Relaxed point defects in AcAl2 (P4/nmm)

Each is one defect in a periodic cell, named by the atoms that it adds and removes. Nearby atoms may have rearranged, and its site needn't be the most stable one. Unless it was free, the lattice is the bulk crystal's, which may come from another functional.

One interstitial H atom (Ac4Al8H, net moment 1 μB), relaxed in r2SCAN with the lattice free:
13
Lattice="-4.4868 -4.4868 0 -8.9736 0 0 22.4339 0 -7.9399" pbc="T T T"
Al 12.341 -3.366 -7.932
Al 10.05 -3.366 -6.384
Al 14.632 -3.366 -6.384
Ac 12.341 -1.185 -5.309
Ac 7.854 -1.061 -5.309
H 3.367 -3.366 -3.984
Ac -3.424 -3.366 -2.659
Ac 1.186 -3.366 -2.659
Al -1.119 -1.17 -1.584
Al 3.367 -1.076 -1.584
Al -5.606 -3.366 -0.036
Al -7.849 -1.123 -0.014
Al -3.363 -1.123 -0.014
